Relaxed structures: I-42m Cu2HgSiTe4(110) on Fm-3m SrF2(111)

2 cells of Cu2HgSiTe4(110) on 7 of SrF2(111), with [1-1-1] along [1-21]; the film is strained by +3.4% and −4.2% in the plane and +1.0% along its normal. The learned potential PET-MAD placed the film on the substrate, for up to three pairs of terminations. DFT then relaxed up to 6 Å on each side of the interface, with the rest of the substrate held and the rest of the film rigid, and the same atoms of each slab alone.

The interface (24 Cu, 84 F, 12 Hg, 12 Si, 42 Sr and 48 Te atoms), relaxed in r2SCAN+rVV10:
222
Lattice="0 7.0715 0 -14.2896 -3.5358 0 0 0 60.48" pbc="T T F"
F -14.285 -3.534 6.993
F -12.244 0.002 6.993
F -8.161 0.002 6.993
F -4.078 0.002 6.993
F -10.203 3.538 6.993
F -6.12 3.538 6.993
F -2.037 3.538 6.993
Sr -12.246 -2.358 7.809
Sr -14.288 1.178 7.809
Sr -10.205 1.178 7.809
Sr -6.122 1.178 7.809
Sr -2.039 1.178 7.809
Sr -8.164 4.714 7.809
Sr -4.081 4.714 7.809
F -14.286 -1.179 8.647
F -10.203 -1.179 8.647
F -6.12 -1.179 8.647
F -12.244 2.357 8.647
F -8.162 2.357 8.647
F -4.079 2.357 8.647
F -2.038 5.893 8.647
F -12.247 -2.356 10.285
F -10.206 1.18 10.285
F -6.123 1.18 10.285
F -2.04 1.18 10.285
F -8.164 4.716 10.285
F -4.081 4.716 10.285
F 0.001 4.716 10.285
Sr -10.209 -1.178 11.125
Sr -6.126 -1.178 11.125
Sr -12.25 2.357 11.125
Sr -8.168 2.357 11.125
Sr -4.085 2.357 11.125
Sr -0.002 2.357 11.125
Sr -2.043 5.893 11.125
F -12.248 0 11.961
F -8.166 0 11.961
F -4.083 0 11.961
F 0 0 11.961
F -10.207 3.536 11.961
F -6.124 3.536 11.961
F -2.041 3.536 11.961
F -10.207 -1.179 13.628
F -6.124 -1.179 13.628
F -12.248 2.357 13.628
F -8.166 2.357 13.628
F -4.083 2.357 13.628
F 0 2.357 13.628
F -2.041 5.893 13.628
Sr -12.248 0 14.462
Sr -8.166 0 14.462
Sr -4.083 0 14.462
Sr 0 0 14.462
Sr -10.207 3.536 14.462
Sr -6.124 3.536 14.462
Sr -2.041 3.536 14.462
F -12.248 -2.357 15.295
F -10.207 1.179 15.295
F -6.124 1.179 15.295
F -2.041 1.179 15.295
F -8.166 4.714 15.295
F -4.083 4.714 15.295
F 0 4.714 15.295
F -12.248 0 16.962
F -8.166 0 16.962
F -4.083 0 16.962
F 0 0 16.962
F -10.207 3.536 16.962
F -6.124 3.536 16.962
F -2.041 3.536 16.962
Sr -12.248 -2.357 17.795
Sr -10.207 1.179 17.795
Sr -6.124 1.179 17.795
Sr -2.041 1.179 17.795
Sr -8.166 4.714 17.795
Sr -4.083 4.714 17.795
Sr 0 4.714 17.795
F -10.207 -1.179 18.629
F -6.124 -1.179 18.629
F -12.248 2.357 18.629
F -8.166 2.357 18.629
F -4.083 2.357 18.629
F 0 2.357 18.629
F -2.041 5.893 18.629
F -12.248 -2.357 20.295
F -10.207 1.179 20.295
F -6.124 1.179 20.295
F -2.041 1.179 20.295
F -8.166 4.714 20.295
F -4.083 4.714 20.295
F 0 4.714 20.295
Sr -14.284 -1.184 21.142
Sr -10.206 -1.177 21.12
Sr -6.129 -1.181 21.127
Sr -8.156 2.349 21.119
Sr -12.254 2.361 21.12
Sr -4.081 2.379 21.139
Sr -2.046 5.887 21.133
F -10.204 3.525 21.931
F -12.253 0.022 21.964
F -8.156 -0.02 21.954
F -4.085 0.035 21.959
F -6.135 3.544 21.969
F -2.009 3.523 21.992
F -0.024 7.059 21.97
F -14.206 -1.215 23.642
F -10.242 -1.176 23.565
F -6.065 -1.202 23.61
F -8.152 2.318 23.567
F -12.26 2.402 23.601
F -4.099 2.513 23.626
F -2.116 5.828 23.619
Sr -12.218 0.039 24.44
Sr -8.184 -0.02 24.445
Sr -4.118 0.069 24.403
Sr -10.164 3.492 24.385
Sr -1.989 3.526 24.491
Sr -6.169 3.559 24.479
Sr -0.045 7.029 24.454
F -2.111 1.176 24.962
F -6.108 1.235 25.131
F -8.218 4.668 25.054
F -14.264 1.167 25.196
F -10.209 1.181 25.217
F -12.034 -2.328 25.374
F -4.042 4.802 25.647
Cu -12.006 -2.249 27.42
Cu -4.544 5.674 27.399
Te -6.888 -0.526 27.548
Te -0.186 1.373 27.547
Te -7.424 2.702 29.089
Te -0.289 4.559 29.117
Te -10.507 -1.829 29.292
Te -3.4 -0.172 29.261
Si -7.872 -1.87 29.353
Si -0.805 -0.045 29.447
Hg -11.947 0.62 29.805
Hg -4.788 2.292 29.788
Te -14.096 -2.398 31.431
Te -6.978 -0.689 31.406
Cu -7.868 1.728 31.432
Cu -0.738 3.54 31.431
Cu -11.538 -2.726 31.483
Cu -4.419 -0.975 31.487
Te -10.474 2.009 31.731
Te -3.355 3.749 31.706
Hg -8.011 -1.843 33.712
Te -10.861 -1.656 33.709
Hg -0.866 -0.075 33.712
Te -3.716 0.112 33.709
Te -14.081 0.802 33.71
Si -11.525 0.789 33.714
Te -6.936 2.57 33.71
Si -4.38 2.557 33.714
Te -10.529 1.986 35.716
Te -3.384 3.754 35.716
Cu -11.551 -2.745 35.913
Cu -4.406 -0.977 35.913
Cu -7.979 1.673 35.879
Cu -0.834 3.441 35.879
Te -14.103 -2.434 36.081
Te -6.958 -0.666 36.081
Si -7.952 -1.863 38.087
Te -10.509 -1.85 38.083
Te -3.364 -0.082 38.083
Si -0.808 -0.095 38.087
Hg -11.583 0.809 38.085
Hg -4.439 2.577 38.085
Te -7.288 2.764 38.082
Te -0.143 4.532 38.082
Te -14.101 -2.433 40.09
Te -6.957 -0.665 40.09
Cu -11.552 -2.747 40.252
Cu -4.407 -0.979 40.252
Cu -7.978 1.675 40.286
Cu -0.833 3.443 40.286
Te -10.53 1.986 40.454
Te -3.386 3.753 40.454
Hg -8.011 -1.843 42.458
Te -10.861 -1.656 42.455
Hg -0.866 -0.075 42.458
Te -3.716 0.112 42.455
Te -14.081 0.802 42.456
Si -11.525 0.789 42.46
Te -6.936 2.57 42.456
Si -4.38 2.557 42.46
Te -10.529 1.986 44.463
Te -3.384 3.754 44.463
Cu -7.979 1.673 44.625
Cu -0.834 3.441 44.625
Cu -11.551 -2.745 44.659
Cu -4.406 -0.977 44.659
Te -14.103 -2.434 44.827
Te -6.958 -0.666 44.827
Si -7.952 -1.863 46.833
Te -10.509 -1.85 46.829
Te -3.364 -0.082 46.829
Si -0.808 -0.095 46.833
Hg -11.583 0.809 46.831
Hg -4.439 2.577 46.831
Te -7.288 2.764 46.828
Te -0.143 4.532 46.828
Te -14.014 -2.421 48.786
Te -6.869 -0.653 48.786
Cu -7.997 1.638 49.018
Cu -0.852 3.406 49.018
Cu -11.386 -2.71 49.113
Cu -4.242 -0.942 49.113
Te -10.537 1.921 49.237
Te -3.392 3.688 49.237
Hg -8.53 -1.885 50.639
Hg -1.385 -0.118 50.639
Te -14.055 0.976 51.063
Te -6.91 2.744 51.063
Si -11.493 0.783 51.338
Si -4.348 2.551 51.338
Te -11.118 -1.738 51.475
Te -3.974 0.03 51.475
Cu -8.637 1.934 52.568
Cu -1.492 3.702 52.568
Te -10.87 1.835 53.469
Te -3.725 3.603 53.469

The strained slab of I-42m Cu2HgSiTe4(110) alone (24 Cu, 12 Hg, 12 Si and 48 Te atoms), relaxed in r2SCAN+rVV10:
96
Lattice="0 7.0715 0 -14.2896 -3.5358 0 0 0 40.32" pbc="T T F"
Te -7.258 -0.797 6.976
Te -0.114 0.97 6.976
Cu -12.166 -2.494 7.865
Cu -5.022 -0.726 7.866
Te -7.495 2.693 8.985
Te -0.349 4.461 8.985
Si -7.884 -1.851 9.098
Si -0.739 -0.083 9.098
Te -10.459 -1.658 9.355
Te -3.313 0.111 9.355
Hg -12.045 0.789 9.768
Hg -4.901 2.558 9.769
Te -14.092 -2.481 11.199
Te -6.947 -0.714 11.199
Cu -7.827 1.711 11.327
Cu -0.682 3.479 11.327
Cu -11.545 -2.737 11.399
Cu -4.4 -0.969 11.398
Te -10.436 2.032 11.648
Te -3.291 3.8 11.648
Hg -7.994 -1.826 13.599
Te -10.844 -1.639 13.597
Hg -0.85 -0.058 13.599
Te -3.699 0.129 13.597
Te -14.064 0.819 13.598
Si -11.508 0.806 13.601
Te -6.92 2.587 13.598
Si -4.363 2.574 13.601
Te -10.512 2.003 15.604
Te -3.368 3.771 15.604
Cu -11.534 -2.728 15.801
Cu -4.389 -0.96 15.801
Cu -7.962 1.69 15.766
Cu -0.818 3.457 15.766
Te -14.086 -2.417 15.968
Te -6.941 -0.649 15.968
Te -10.492 -1.833 17.971
Si -7.936 -1.846 17.974
Te -3.347 -0.065 17.971
Si -0.791 -0.078 17.974
Hg -11.567 0.826 17.972
Hg -4.422 2.594 17.972
Te -7.271 2.781 17.97
Te -0.127 4.549 17.97
Te -14.085 -2.416 19.977
Te -6.94 -0.648 19.977
Cu -11.535 -2.73 20.14
Cu -4.39 -0.962 20.14
Cu -7.962 1.692 20.174
Cu -0.817 3.46 20.174
Te -10.514 2.002 20.342
Te -3.369 3.77 20.342
Hg -7.994 -1.826 22.345
Te -10.844 -1.639 22.343
Hg -0.85 -0.058 22.345
Te -3.699 0.129 22.343
Te -14.064 0.819 22.344
Si -11.508 0.806 22.347
Te -6.92 2.587 22.344
Si -4.363 2.574 22.347
Te -10.512 2.003 24.35
Te -3.368 3.771 24.35
Cu -11.534 -2.728 24.547
Cu -4.389 -0.96 24.547
Cu -7.962 1.69 24.513
Cu -0.818 3.457 24.513
Te -14.086 -2.417 24.715
Te -6.941 -0.649 24.715
Te -10.492 -1.833 26.717
Si -7.936 -1.846 26.721
Te -3.347 -0.065 26.717
Si -0.791 -0.078 26.721
Hg -11.567 0.826 26.718
Hg -4.422 2.594 26.718
Te -7.271 2.781 26.716
Te -0.127 4.549 26.716
Te -13.997 -2.404 28.674
Te -6.852 -0.636 28.674
Cu -7.98 1.655 28.906
Cu -0.835 3.423 28.906
Cu -11.37 -2.693 29
Cu -4.225 -0.925 29
Te -10.52 1.938 29.124
Te -3.375 3.705 29.124
Hg -8.513 -1.869 30.527
Hg -1.369 -0.101 30.527
Te -14.038 0.993 30.951
Te -6.893 2.761 30.951
Si -11.476 0.8 31.225
Si -4.332 2.568 31.225
Te -11.102 -1.721 31.362
Te -3.957 0.047 31.362
Cu -8.621 1.951 32.456
Cu -1.476 3.719 32.456
Te -10.853 1.852 33.356
Te -3.708 3.62 33.356
